Relaxed structures: HfTlAlBi2

In HfTlAlBi2, one Bi atom in 10 was replaced by Ge or Pb. All runs used one cell of 25 atoms, in which the atoms and the lattice relaxed.

Ge substituting for Bi in HfTlAlBi2 (P-4m2), 1 in 10, relaxed in PBEsol (VASP):
25
Lattice="0 0 8.8474 4.1344 8.2862 0 -8.2785 4.148 0" pbc="T T T"
Al 0.037 4.15 0.031
Hf -6.164 6.218 0.031
Al -0.042 8.282 0.031
Hf -2.121 10.363 0.031
Hf -2.07 2.073 0.107
Al -0.009 0.035 0.226
Al -4.131 4.111 0.226
Ge -6.209 4.147 1.714
Bi -6.05 8.321 2.038
Bi -2.234 8.26 2.038
Bi -1.958 4.184 2.189
Bi 1.953 8.248 2.189
Tl -4.52 3.925 4.144
Tl -7.899 4.369 4.144
Tl 0.249 4.071 4.47
Tl -0.255 8.361 4.47
Tl -4.142 8.29 4.606
Bi -4.148 5.972 6.734
Bi -4.136 10.608 6.734
Bi -0.003 6.216 6.791
Bi -0.026 2.02 6.864
Bi -4.115 2.126 6.864
Al -4.142 8.29 8.539
Hf -2.101 6.175 8.842
Hf 2.095 6.257 8.842
